Relaxed point defects in C3HB2N2 (P-3m1)

Each is one defect in a periodic cell, named by the atoms that it adds and removes. Nearby atoms may have rearranged, and its site needn't be the most stable one. Unless it was free, the lattice is the bulk crystal's, which may come from another functional.

B in place of one H atom (B49C72H23N48, charge +1, atomic moments summing to 0.7 μB), loosely relaxed in r2SCAN+rVV10:
192
Lattice="7.5197 4.3415 0 0 8.683 0 0 0 21.8607" pbc="T T T"
C 0.003 1.448 0.222
C 1.259 3.618 0.233
C 3.761 3.62 0.235
C 6.273 3.621 0.222
C 0.002 5.789 0.23
C 2.509 5.785 0.233
C 5.017 5.791 0.231
C 1.256 7.96 0.22
C 3.76 7.962 0.233
C 6.267 7.96 0.234
C 2.509 10.129 0.231
C 5.016 10.132 0.233
C 0.003 1.473 1.771
C 2.512 1.45 1.783
C 1.255 3.622 1.785
C 3.761 3.617 1.786
C 6.253 3.612 1.771
C 0.004 5.789 1.782
C 2.512 5.786 1.785
C 5.014 5.792 1.783
C 1.275 7.951 1.769
C 3.766 7.959 1.784
C 6.267 7.966 1.785
C 5.015 10.13 1.785
C 0.008 0.009 2.251
C 1.26 2.176 2.268
C 3.763 2.172 2.28
C 0.001 4.344 2.279
C 2.509 4.341 2.279
C 5.012 4.345 2.268
C 1.257 6.511 2.266
C 3.76 6.514 2.279
C 6.265 6.519 2.268
C 2.513 8.687 2.267
C 5.013 8.686 2.28
C 6.268 10.854 2.266
H 1.248 2.166 3.381
H 3.761 2.171 3.387
H 0.002 4.345 3.386
H 2.508 4.342 3.386
H 5.022 4.342 3.382
H 1.252 6.524 3.38
H 3.763 6.514 3.386
H 6.274 6.509 3.381
H 2.499 8.681 3.38
H 5.014 8.684 3.387
H 6.271 10.863 3.381
B 7.511 12.987 3.77
N 1.251 0.723 6.108
B 2.512 1.45 6.081
N 2.505 2.894 6.051
N 5.01 2.893 6.071
B 1.253 3.616 6.068
B 3.759 3.617 6.067
N 1.251 5.063 6.056
N 3.757 5.065 6.052
N 6.262 5.065 6.115
B 2.505 5.786 6.067
B 5.006 5.791 6.083
B 7.519 5.794 6.131
N 2.504 7.234 6.064
N 5.009 7.235 6.051
N 7.517 7.235 6.069
B 1.257 7.954 6.134
B 3.759 7.959 6.063
B 6.264 7.958 6.069
N 3.757 9.406 6.05
N 6.263 9.405 6.058
B 5.012 10.128 6.069
B 7.518 10.12 6.095
N 7.517 11.572 6.132
B 6.26 12.296 6.14
B 1.226 0.736 9.314
N 2.48 1.46 9.3
B 2.479 2.908 9.309
B 4.985 2.907 9.311
N 1.227 3.63 9.299
N 3.734 3.631 9.299
N 6.24 3.631 9.304
B 1.225 5.078 9.31
B 3.732 5.078 9.309
B 6.239 5.078 9.314
N 2.48 5.801 9.3
N 4.987 5.801 9.3
N 7.494 5.801 9.303
B 2.479 7.249 9.312
B 4.985 7.249 9.309
B 7.492 7.249 9.311
N 1.227 7.972 9.304
N 3.733 7.972 9.299
N 6.24 7.972 9.299
B 3.732 9.419 9.309
B 6.238 9.419 9.31
N 4.986 10.143 9.299
N 7.493 10.142 9.302
B 7.492 11.59 9.315
B 0.026 1.434 12.57
N 0.025 2.881 12.569
N 2.531 2.881 12.569
B 1.279 3.605 12.569
B 3.786 3.605 12.569
N 1.278 5.052 12.569
N 3.785 5.052 12.569
N 6.292 5.052 12.57
B 0.026 5.775 12.569
B 2.533 5.775 12.569
B 5.04 5.775 12.569
N 0.025 7.223 12.57
N 2.531 7.223 12.569
N 5.038 7.222 12.569
B 1.279 7.946 12.57
B 3.786 7.945 12.569
B 6.293 7.946 12.569
N 1.278 9.393 12.57
N 3.784 9.393 12.569
N 6.291 9.393 12.569
B 2.533 10.117 12.569
B 5.039 10.116 12.569
N 5.038 11.564 12.569
B 6.292 12.287 12.57
B 1.245 0.726 15.836
N 2.5 1.449 15.844
B 2.498 2.897 15.835
B 5.005 2.897 15.835
N 1.246 3.62 15.844
N 3.753 3.62 15.844
N 6.26 3.62 15.844
B 1.245 5.067 15.835
B 3.751 5.068 15.835
B 6.258 5.067 15.836
N 2.5 5.791 15.844
N 5.007 5.79 15.844
N 7.513 5.79 15.844
B 2.498 7.238 15.835
B 5.005 7.238 15.835
B 7.511 7.238 15.836
N 1.246 7.961 15.844
N 3.753 7.961 15.843
N 6.26 7.961 15.844
B 3.751 9.409 15.835
B 6.258 9.409 15.835
N 5.006 10.132 15.844
N 7.513 10.131 15.844
B 7.511 11.579 15.836
H 1.259 2.172 18.435
H 0.004 4.341 18.439
H 2.511 4.34 18.437
H 5.013 4.338 18.436
H 1.259 6.508 18.436
H 3.765 6.509 18.438
H 6.269 6.513 18.436
H 0.003 8.68 18.434
H 2.514 8.681 18.434
H 5.016 8.682 18.438
H 3.764 10.854 18.438
H 6.266 10.851 18.436
C 1.257 2.169 19.54
C 0.004 4.34 19.544
C 2.511 4.339 19.542
C 5.015 4.339 19.541
C 1.258 6.51 19.541
C 3.765 6.511 19.542
C 6.27 6.511 19.541
C 0.002 8.68 19.538
C 2.51 8.681 19.539
C 5.016 8.682 19.542
C 3.761 10.852 19.542
C 6.267 10.852 19.54
C 0.003 2.893 20.03
C 2.508 2.894 20.031
C 1.257 5.064 20.031
C 3.762 5.064 20.031
C 6.268 5.064 20.025
C 0.002 7.233 20.025
C 2.51 7.234 20.029
C 5.017 7.236 20.031
C 1.256 9.404 20.025
C 3.761 9.405 20.03
C 6.268 9.406 20.031
C 5.014 11.576 20.031
C 0.004 2.899 21.581
C 2.512 2.892 21.58
C 5.013 2.894 21.58
C 1.256 5.063 21.58
C 3.766 5.066 21.58
C 6.269 5.067 21.576
C 0.004 7.235 21.576
C 2.513 7.231 21.579
C 5.015 7.239 21.581
C 1.257 9.407 21.575
C 3.764 9.407 21.579
C 6.269 9.406 21.58

B in place of one N atom (B49C72H24N47, charge -2), loosely relaxed in r2SCAN+rVV10:
192
Lattice="7.5197 4.3415 0 0 8.683 0 0 0 21.8607" pbc="T T T"
C 0.001 1.449 0.296
C 2.507 1.447 0.297
C 1.256 3.618 0.297
C 3.76 3.62 0.297
C 6.266 3.618 0.297
C 0 5.792 0.297
C 2.506 5.788 0.297
C 5.015 5.788 0.297
C 1.256 7.959 0.297
C 3.761 7.961 0.297
C 6.266 7.959 0.297
C 5.015 10.13 0.297
C 0.001 1.447 1.845
C 2.507 1.448 1.847
C 1.253 3.618 1.847
C 3.761 3.618 1.847
C 6.268 3.62 1.847
C 0.001 5.789 1.847
C 2.507 5.789 1.847
C 5.015 5.789 1.847
C 1.253 7.961 1.847
C 3.761 7.96 1.847
C 6.268 7.959 1.847
C 5.014 10.131 1.847
C -0.001 0.002 2.341
C 1.252 2.171 2.34
C 3.759 2.172 2.338
C -0.001 4.342 2.339
C 2.505 4.342 2.338
C 5.013 4.343 2.339
C 1.253 6.514 2.337
C 3.76 6.513 2.338
C 6.267 6.513 2.34
C 2.506 8.684 2.338
C 5.013 8.684 2.338
C 6.266 10.856 2.337
H 1.244 2.168 3.444
H 3.758 2.172 3.441
H 0 4.337 3.443
H 2.505 4.341 3.441
H 5.017 4.345 3.442
H 7.518 4.352 3.444
H 1.252 6.514 3.441
H 3.761 6.512 3.441
H 6.275 6.508 3.444
H 2.503 8.686 3.441
H 5.014 8.683 3.441
H 6.266 10.856 3.44
N 1.275 5.066 5.923
N 3.779 5.058 5.913
B 2.53 5.783 5.94
N 2.535 7.229 5.936
N 3.787 9.398 5.938
N 6.29 9.408 5.917
B 5.036 10.127 5.94
N 5.031 11.572 5.918
N 0.023 2.902 6.024
N 2.526 2.889 5.984
B 1.256 3.605 5.988
B 3.775 3.607 5.958
B 6.287 3.636 5.983
N 6.281 5.056 6.015
B 0.025 5.795 5.961
B 5.053 5.768 5.983
N 0.022 7.236 5.984
N 5.041 7.229 5.987
B 3.794 7.949 5.975
B 6.311 7.95 5.988
B 1.282 7.975 6.007
B 2.515 10.113 6.007
N 1.288 9.396 6.057
B 0.018 1.445 6.561
B 7.455 5.815 8.432
B 1.22 0.731 9.038
B 6.174 5.072 9.046
B 7.457 7.297 9.045
N 2.468 1.461 9.343
B 2.434 2.911 9.343
B 4.964 7.253 9.35
N 1.214 7.97 9.346
B 7.46 11.615 9.345
B 4.95 2.915 9.417
N 3.691 3.633 9.419
N 6.189 3.629 9.359
N 1.196 3.665 9.354
B 1.194 5.094 9.416
B 3.696 5.084 9.419
N 4.932 5.802 9.36
B 2.449 7.254 9.417
N 3.708 7.977 9.428
N 6.203 8.009 9.357
B 3.703 9.429 9.415
B 6.205 9.438 9.419
N 7.461 10.165 9.421
N 2.449 5.81 9.473
N 4.953 10.154 9.472
B 0.02 1.434 12.475
N 0.018 2.881 12.514
N 2.525 2.881 12.532
B 1.272 3.603 12.493
B 3.779 3.605 12.506
N 1.271 5.052 12.538
N 3.778 5.052 12.534
N 6.285 5.052 12.512
B 0.019 5.775 12.505
B 2.526 5.775 12.505
B 5.034 5.775 12.485
N 0.018 7.223 12.53
N 2.524 7.223 12.537
N 5.031 7.223 12.52
B 1.271 7.947 12.495
B 3.779 7.946 12.502
B 6.287 7.945 12.486
N 1.271 9.394 12.522
N 3.777 9.393 12.538
N 6.284 9.393 12.533
B 2.524 10.117 12.497
B 5.032 10.117 12.506
N 5.031 11.564 12.537
B 6.286 12.289 12.491
B 0.018 2.895 15.74
B 2.524 2.895 15.741
B 1.271 5.065 15.741
B 3.777 5.066 15.74
B 6.284 5.066 15.739
B 0.018 7.236 15.74
B 2.524 7.237 15.741
B 5.031 7.236 15.74
B 1.271 9.407 15.74
B 3.777 9.407 15.741
B 6.284 9.407 15.741
B 5.031 11.578 15.74
N 0.019 1.447 15.753
N 1.272 3.618 15.756
N 3.779 3.618 15.756
N 0.019 5.789 15.756
N 2.526 5.789 15.755
N 5.032 5.789 15.755
N 1.272 7.959 15.756
N 3.779 7.959 15.755
N 6.286 7.959 15.755
N 2.526 10.13 15.756
N 5.032 10.13 15.755
N 6.286 12.301 15.755
H 1.257 2.17 18.493
H 0.004 4.341 18.493
H 2.51 4.341 18.493
H 5.017 4.341 18.493
H 1.257 6.512 18.493
H 3.763 6.512 18.494
H 6.27 6.512 18.493
H 0.004 8.683 18.493
H 2.51 8.683 18.493
H 5.017 8.683 18.493
H 3.763 10.853 18.494
H 6.27 10.854 18.493
C 1.257 2.17 19.601
C 0.004 4.341 19.601
C 2.51 4.341 19.601
C 5.017 4.341 19.601
C 1.257 6.512 19.601
C 3.764 6.512 19.601
C 6.271 6.512 19.601
C 0.004 8.683 19.601
C 2.51 8.682 19.601
C 5.017 8.682 19.601
C 3.764 10.853 19.601
C 6.27 10.853 19.601
C 0.003 2.894 20.091
C 2.509 2.895 20.091
C 1.256 5.065 20.092
C 3.762 5.065 20.092
C 6.269 5.065 20.092
C 0.003 7.236 20.091
C 2.509 7.236 20.091
C 5.016 7.236 20.091
C 1.256 9.407 20.092
C 3.762 9.406 20.091
C 6.269 9.407 20.092
C 5.016 11.578 20.091
C 0.003 2.896 21.642
C 2.51 2.893 21.642
C 5.014 2.894 21.642
C 1.254 5.065 21.642
C 3.762 5.067 21.642
C 6.271 5.064 21.642
C 0.003 7.238 21.642
C 2.511 7.235 21.642
C 5.015 7.235 21.642
C 1.255 9.406 21.642
C 3.763 9.408 21.642
C 6.27 9.406 21.642

B in place of one N atom (B49C72H24N47, charge -1, atomic moments summing to 0.5 μB), loosely relaxed in r2SCAN+rVV10:
192
Lattice="7.5197 4.3415 0 0 8.683 0 0 0 21.8607" pbc="T T T"
C 0.004 1.447 0.273
C 2.51 1.449 0.273
C 1.256 3.619 0.273
C 3.763 3.619 0.273
C 6.27 3.619 0.273
C 0.003 5.789 0.273
C 2.51 5.79 0.273
C 5.016 5.79 0.273
C 1.255 7.961 0.274
C 3.763 7.96 0.273
C 6.27 7.96 0.273
C 5.016 10.132 0.273
C 0.003 1.448 1.822
C 2.509 1.448 1.823
C 1.257 3.618 1.823
C 3.763 3.619 1.823
C 0.004 5.789 1.822
C 2.51 5.79 1.822
C 5.017 5.79 1.822
C 1.257 7.961 1.823
C 3.763 7.961 1.822
C 6.27 7.96 1.822
C 5.016 10.131 1.822
C 6.27 12.302 1.822
C 0.002 0.002 2.313
C 1.255 2.172 2.314
C 3.762 2.172 2.313
C 0.002 4.343 2.313
C 2.509 4.343 2.313
C 5.015 4.343 2.313
C 1.255 6.514 2.313
C 3.762 6.514 2.313
C 6.269 6.513 2.314
C 2.508 8.685 2.314
C 5.015 8.684 2.313
C 6.269 10.855 2.313
H 0.002 0.004 3.418
H 1.253 2.171 3.418
H 3.761 2.172 3.418
H 0.003 4.341 3.418
H 2.509 4.342 3.418
H 5.016 4.343 3.418
H 1.255 6.514 3.418
H 3.762 6.514 3.417
H 6.272 6.512 3.418
H 2.507 8.685 3.418
H 5.016 8.684 3.418
H 6.269 10.855 3.418
N 0.094 2.897 5.961
N 2.598 2.886 5.999
B 1.342 3.61 5.995
B 3.85 3.608 6.013
N 1.346 5.061 5.991
N 3.85 5.056 5.996
N 6.35 5.051 5.969
B 0.094 5.784 6.009
B 2.6 5.781 6.01
B 5.109 5.777 6.002
N 0.092 7.229 6.002
N 2.6 7.227 6
N 5.107 7.227 6.003
B 3.856 7.949 6.017
B 1.348 7.956 6.007
B 6.365 7.95 5.997
N 1.353 9.394 5.978
N 3.854 9.397 5.999
N 6.359 9.401 5.991
B 2.597 10.118 6.005
B 5.107 10.121 6.01
N 5.102 11.567 5.997
B 6.358 12.295 6.001
B 0.092 1.439 6.132
B 7.388 5.816 8.57
B 1.201 0.709 8.996
B 7.395 7.342 9.036
B 6.08 5.055 9.084
N 2.424 1.463 9.259
B 2.375 2.914 9.301
N 6.121 3.622 9.343
N 1.14 3.68 9.295
B 4.905 7.257 9.335
N 1.163 7.959 9.271
N 6.141 8.025 9.314
B 7.401 11.617 9.32
B 4.88 2.913 9.413
N 3.627 3.637 9.401
B 1.135 5.108 9.392
B 3.625 5.086 9.418
N 2.387 5.814 9.45
N 4.861 5.802 9.351
B 2.399 7.252 9.382
N 3.654 7.979 9.382
B 3.654 9.428 9.377
B 6.143 9.45 9.402
N 7.401 10.172 9.391
N 4.893 10.158 9.45
B 0.017 1.434 12.531
B 1.269 3.604 12.542
B 3.776 3.604 12.549
B 0.016 5.775 12.547
B 2.523 5.775 12.549
B 5.031 5.775 12.535
B 1.27 7.947 12.542
B 3.777 7.945 12.546
B 6.284 7.945 12.536
B 2.522 10.116 12.544
B 5.03 10.117 12.549
B 6.283 12.289 12.539
N 0.015 2.881 12.551
N 2.521 2.881 12.563
N 1.268 5.052 12.566
N 3.775 5.052 12.565
N 6.282 5.052 12.551
N 0.015 7.223 12.559
N 2.522 7.223 12.565
N 5.029 7.222 12.554
N 1.269 9.393 12.555
N 3.775 9.393 12.567
N 6.282 9.393 12.563
N 5.028 11.564 12.567
B 1.255 0.724 15.808
N 0.004 1.447 15.818
B 0.002 2.895 15.808
B 2.509 2.895 15.809
B 5.015 2.895 15.809
N 1.257 3.618 15.819
N 3.763 3.618 15.82
B 1.255 5.065 15.809
B 3.762 5.066 15.809
B 6.268 5.065 15.808
N 0.003 5.788 15.82
N 2.51 5.789 15.819
N 5.017 5.789 15.819
B 0.002 7.236 15.809
B 2.508 7.236 15.809
B 5.015 7.236 15.809
N 1.257 7.959 15.819
N 3.763 7.959 15.82
N 6.27 7.959 15.819
B 3.761 9.407 15.809
B 6.268 9.407 15.809
N 2.51 10.13 15.819
N 5.016 10.13 15.82
N 6.27 12.301 15.819
H 1.259 2.171 18.472
H 0.006 4.342 18.472
H 2.512 4.342 18.472
H 5.019 4.342 18.472
H 1.259 6.512 18.472
H 3.766 6.512 18.472
H 6.272 6.512 18.472
H 0.006 8.683 18.472
H 2.512 8.683 18.472
H 5.019 8.683 18.473
H 3.766 10.854 18.472
H 6.272 10.854 18.472
C 1.26 2.171 19.579
C 0.006 4.341 19.579
C 2.513 4.341 19.579
C 5.019 4.342 19.579
C 1.259 6.512 19.579
C 3.766 6.512 19.579
C 6.272 6.512 19.579
C 0.006 8.683 19.579
C 2.512 8.683 19.579
C 5.019 8.683 19.579
C 3.766 10.854 19.579
C 6.272 10.853 19.579
C 0.005 2.895 20.069
C 2.511 2.895 20.069
C 1.258 5.065 20.069
C 3.765 5.066 20.069
C 6.271 5.065 20.069
C 0.005 7.236 20.069
C 2.511 7.236 20.069
C 5.018 7.236 20.069
C 1.258 9.407 20.069
C 3.764 9.407 20.069
C 6.271 9.407 20.069
C 5.018 11.578 20.069
C 0.005 2.894 21.618
C 2.511 2.895 21.618
C 1.258 5.065 21.619
C 3.765 5.065 21.619
C 6.271 5.066 21.619
C 0.005 7.236 21.618
C 2.51 7.237 21.619
C 5.018 7.236 21.618
C 1.259 9.407 21.619
C 3.764 9.406 21.619
C 6.271 9.406 21.619
C 5.018 11.578 21.618

N in place of one C atom (B48C71H24N49, charge -1), loosely relaxed in r2SCAN+rVV10:
192
Lattice="7.5197 4.3415 0 0 8.683 0 0 0 21.8607" pbc="T T T"
N 7.502 5.786 0.1
C 2.462 1.453 0.276
C 1.226 3.589 0.275
C 3.745 3.616 0.265
C 6.272 3.641 0.273
C 2.492 5.788 0.258
C 5.025 5.795 0.273
C 6.261 7.93 0.275
C 1.216 7.983 0.276
C 3.742 7.958 0.266
C 4.996 10.13 0.258
C 7.504 10.125 0.266
C 2.47 1.444 1.838
C 1.225 3.6 1.834
C 3.743 3.617 1.813
C 6.258 3.636 1.831
C 2.49 5.787 1.797
C 5.017 5.785 1.832
C 6.262 7.942 1.836
C 1.229 7.977 1.837
C 3.745 7.958 1.812
C 4.997 10.13 1.797
C 7.504 10.131 1.813
C 3.746 2.166 2.293
C 2.486 4.345 2.292
C 4.994 4.34 2.309
C 1.242 6.511 2.294
C 3.741 6.505 2.29
C 2.492 8.681 2.313
C 5 8.687 2.292
C 7.503 8.685 2.31
C 6.243 10.855 2.29
C 1.266 2.189 2.472
C 7.505 5.787 2.542
C 6.216 6.529 2.471
C 7.501 12.987 2.47
H 4.99 4.336 3.416
H 2.491 4.361 3.397
H 1.255 6.496 3.398
H 3.726 6.5 3.395
H 2.503 8.676 3.419
H 4.995 8.704 3.397
H 7.506 8.694 3.417
H 3.765 10.846 3.398
H 6.232 10.846 3.395
H 1.619 2.4 3.519
H 5.859 6.726 3.511
H 7.485 12.576 3.514
B 0.018 1.433 5.884
N 0.019 2.882 5.937
N 6.283 5.05 5.931
N 1.274 9.392 5.939
N 2.528 2.881 6.014
B 1.271 3.602 5.97
B 3.777 3.601 6.014
N 1.273 5.051 6.005
N 3.779 5.051 6.005
B 0.022 5.777 6.014
B 2.527 5.774 6.014
B 5.035 5.772 5.974
N 0.021 7.221 6.015
N 2.526 7.222 6.013
N 5.033 7.223 6.017
B 1.274 7.948 5.984
B 3.782 7.945 6.016
B 6.29 7.944 5.983
N 3.779 9.393 6.011
N 6.286 9.393 6.01
B 2.524 10.115 5.978
B 5.033 10.116 6.014
N 5.032 11.563 6.003
B 6.286 12.289 5.968
B 1.341 0.78 9.268
N 0.088 1.503 9.269
N 2.594 1.503 9.271
B 0.088 2.951 9.268
B 2.595 2.951 9.264
B 5.101 2.951 9.272
N 1.341 3.673 9.27
N 3.848 3.674 9.273
N 6.354 3.674 9.271
B 1.34 5.121 9.27
B 3.848 5.121 9.273
B 6.354 5.122 9.266
N 0.087 5.844 9.276
N 2.594 5.844 9.275
N 5.101 5.844 9.272
B 0.087 7.292 9.267
B 2.593 7.292 9.273
B 5.101 7.292 9.268
N 1.341 8.015 9.272
N 3.847 8.015 9.276
N 6.354 8.015 9.273
B 3.846 9.463 9.27
B 6.354 9.462 9.274
N 5.101 10.186 9.275
B 1.143 3.54 12.546
B 3.649 3.54 12.55
B 2.396 5.711 12.55
B 4.903 5.711 12.546
B 7.409 5.711 12.549
N 4.903 7.159 12.55
B 1.143 7.882 12.549
B 3.649 7.882 12.546
B 6.156 7.881 12.549
B 2.396 10.052 12.546
B 4.903 10.052 12.55
B 7.409 10.052 12.546
N 7.409 11.5 12.55
B 6.156 12.223 12.546
N 2.396 2.817 12.55
N 1.143 4.988 12.55
N 3.649 4.988 12.551
N 6.156 4.988 12.55
N 2.396 7.159 12.551
N 7.409 7.159 12.551
N 1.143 9.33 12.551
N 3.649 9.33 12.55
N 6.156 9.33 12.55
N 4.903 11.501 12.551
B 1.318 0.766 15.806
N 0.065 1.489 15.806
N 2.571 1.488 15.808
B 0.064 2.937 15.805
B 2.571 2.936 15.804
B 5.077 2.937 15.808
N 1.318 3.659 15.808
N 3.824 3.659 15.809
N 6.331 3.659 15.808
B 1.317 5.107 15.805
B 3.824 5.107 15.808
B 6.331 5.107 15.803
N 0.065 5.83 15.81
N 2.571 5.83 15.81
N 5.078 5.83 15.808
B 0.064 7.278 15.804
B 2.571 7.278 15.807
B 5.078 7.278 15.804
N 1.318 8 15.808
N 3.825 8.001 15.809
N 6.331 8 15.807
B 3.824 9.449 15.806
B 6.331 9.449 15.808
N 5.078 10.171 15.811
H 1.26 2.179 18.444
H 4.97 4.323 18.445
H 6.234 6.524 18.443
H 2.519 8.665 18.446
H 7.505 8.713 18.445
H 7.509 13 18.442
H 3.75 2.17 18.47
H 2.497 4.342 18.471
H 1.242 6.507 18.471
H 3.743 6.511 18.47
H 4.998 8.685 18.471
H 6.253 10.848 18.471
C 7.507 4.334 19.549
C 6.249 6.513 19.55
C 1.245 2.171 19.551
C 3.748 2.17 19.577
C 2.495 4.34 19.578
C 4.992 4.335 19.552
C 1.24 6.51 19.578
C 3.746 6.511 19.577
C 2.502 8.677 19.554
C 4.999 8.682 19.578
C 7.507 8.691 19.552
C 6.254 10.851 19.578
C 6.241 5.057 20.024
C 7.505 7.247 20.025
C 1.25 9.399 20.027
C 2.492 2.892 20.063
C 5.001 2.895 20.062
C 1.238 5.061 20.062
C 3.749 5.064 20.062
C 2.49 7.237 20.063
C 5 7.234 20.062
C 3.742 9.406 20.062
C 6.254 9.402 20.062
C 7.506 11.577 20.063
C 1.214 0.739 21.577
C 2.486 2.891 21.618
C 5.008 2.905 21.613
C 1.235 5.052 21.613
C 3.759 5.063 21.613
C 6.277 5.08 21.574
C 2.482 7.246 21.614
C 5.004 7.233 21.617
C 7.505 7.201 21.576
C 3.732 9.405 21.614
C 6.256 9.393 21.614
C 7.506 11.579 21.617

N in place of one B atom (B47C72H24N49, charge -2), loosely relaxed in r2SCAN+rVV10:
192
Lattice="7.5197 4.3415 0 0 8.683 0 0 0 21.8607" pbc="T T T"
C 2.505 1.448 0.234
C 1.25 3.618 0.234
C 3.757 3.616 0.234
C 6.265 3.619 0.234
C 2.505 5.789 0.234
C 5.01 5.789 0.234
C 7.517 5.787 0.234
C 1.25 7.96 0.233
C 3.758 7.958 0.234
C 6.265 7.96 0.234
C 5.01 10.13 0.234
C 7.518 10.129 0.234
C 2.504 1.447 1.783
C 1.251 3.618 1.783
C 3.757 3.618 1.783
C 6.264 3.618 1.783
C 2.504 5.788 1.783
C 5.011 5.788 1.783
C 7.517 5.789 1.783
C 1.251 7.959 1.783
C 3.757 7.959 1.783
C 6.264 7.959 1.783
C 5.011 10.13 1.783
C 7.517 10.13 1.783
C 1.25 2.171 2.274
C 3.756 2.171 2.273
C 2.503 4.342 2.274
C 5.01 4.342 2.274
C 7.516 4.342 2.273
C 1.25 6.513 2.274
C 3.756 6.512 2.273
C 6.263 6.513 2.274
C 2.503 8.683 2.274
C 5.01 8.683 2.274
C 7.516 8.684 2.273
C 6.263 10.854 2.274
H 1.25 2.171 3.38
H 3.756 2.171 3.38
H 2.503 4.342 3.381
H 5.01 4.342 3.38
H 7.517 4.342 3.38
H 1.25 6.513 3.38
H 3.757 6.512 3.38
H 6.263 6.513 3.38
H 2.503 8.683 3.38
H 5.01 8.683 3.38
H 7.516 8.684 3.38
H 6.264 10.854 3.38
N 1.237 0.738 6.005
B 2.49 1.461 6.03
N 2.49 2.909 6.018
N 4.996 2.909 6.019
B 1.237 3.633 6.03
B 3.744 3.632 6.035
B 6.251 3.634 6.031
N 1.237 5.081 6.015
N 3.743 5.08 6.021
N 6.249 5.08 6.012
B 2.491 5.803 6.033
B 4.999 5.803 6.034
B 7.505 5.804 6.04
N 2.49 7.251 6.017
N 4.996 7.251 6.019
N 7.503 7.252 6.008
B 1.237 7.976 6.026
B 3.745 7.973 6.034
B 6.252 7.974 6.03
N 3.743 9.422 6.018
N 6.249 9.422 6.014
B 4.998 10.145 6.033
B 7.504 10.146 6.03
N 7.503 11.593 6.011
N 0.01 1.488 9.023
B 1.243 0.765 9.237
B 0.007 2.916 9.217
N 2.508 1.481 9.292
B 2.51 2.928 9.311
B 5.023 2.931 9.322
N 1.26 3.651 9.262
N 3.767 3.652 9.309
N 6.274 3.652 9.265
B 1.26 5.095 9.311
B 3.773 5.1 9.332
B 6.295 5.105 9.261
N 0.007 5.82 9.281
N 2.516 5.821 9.31
N 5.029 5.821 9.292
B 0.005 7.271 9.298
B 2.508 7.272 9.32
B 5.022 7.269 9.308
N 1.259 7.994 9.259
N 3.766 7.993 9.311
N 6.273 7.992 9.254
B 3.761 9.442 9.335
B 6.272 9.436 9.311
N 5.019 10.163 9.314
N 7.514 5.545 11.759
N 6.309 5.001 12.409
N 0.005 7.188 12.404
N 1.213 9.345 12.396
B 1.263 7.919 12.458
B 6.266 12.26 12.474
B 2.421 1.423 12.642
N 1.263 5.042 12.617
B 0.005 5.764 12.569
B 2.531 5.751 12.619
N 2.531 7.199 12.582
N 6.263 9.391 12.633
B 4.992 10.097 12.619
N 4.996 11.545 12.586
B 3.735 3.582 12.671
N 3.795 5.033 12.667
B 5.098 5.759 12.651
B 3.791 7.927 12.67
N 3.727 9.379 12.651
N 2.456 2.878 12.79
N 5.069 7.215 12.798
B 1.209 3.632 13.026
B 6.315 7.977 13.033
N 0.005 3.16 13.672
B 0.01 2.887 15.234
N 0.009 1.393 15.648
N 1.286 3.589 15.79
B 6.297 5.034 15.783
N 6.266 7.923 15.816
B 1.243 9.378 15.776
B 2.507 2.866 15.857
B 1.273 5.011 15.865
B 3.783 5.034 15.913
N 0.011 5.742 15.874
N 5.031 5.753 15.873
B 0.01 7.186 15.871
B 2.514 7.203 15.924
B 5.038 7.21 15.872
N 1.259 7.919 15.893
B 6.271 9.346 15.874
B 3.761 9.372 15.912
N 2.515 10.092 15.863
B 5.024 11.541 15.927
N 6.281 12.257 15.899
N 3.776 3.585 15.954
N 2.526 5.756 15.955
N 3.767 7.923 15.953
N 5.022 10.094 15.958
H 0 0.001 18.434
H 1.248 2.174 18.433
H 3.758 2.17 18.436
H 0 4.333 18.433
H 2.505 4.34 18.436
H 5.014 4.342 18.436
H 1.253 6.511 18.436
H 3.761 6.512 18.436
H 6.272 6.515 18.433
H 2.505 8.684 18.436
H 5.015 8.681 18.436
H 6.266 10.852 18.436
C 1.253 2.17 19.537
C 0 4.339 19.536
C 2.507 4.34 19.539
C 5.014 4.341 19.539
C 1.254 6.511 19.539
C 3.761 6.511 19.538
C 6.267 6.511 19.536
C 0 8.682 19.537
C 2.507 8.682 19.538
C 5.014 8.682 19.538
C 3.76 10.852 19.538
C 6.267 10.852 19.539
C 1.252 0.723 20.029
C 2.505 2.894 20.03
C 5.012 2.894 20.03
C 1.252 5.064 20.03
C 3.759 5.065 20.03
C 6.266 5.065 20.029
C 2.506 7.235 20.03
C 5.013 7.235 20.03
C 7.519 7.235 20.03
C 3.759 9.406 20.03
C 6.266 9.405 20.03
C 7.519 11.577 20.03
C 1.253 0.724 21.579
C 2.504 2.894 21.579
C 5.013 2.894 21.579
C 1.254 5.065 21.579
C 3.759 5.063 21.579
C 6.265 5.065 21.579
C 2.505 7.236 21.579
C 5.014 7.235 21.579
C 7.519 7.234 21.579
C 3.759 9.405 21.579
C 6.265 9.407 21.579
C 7.519 11.576 21.579
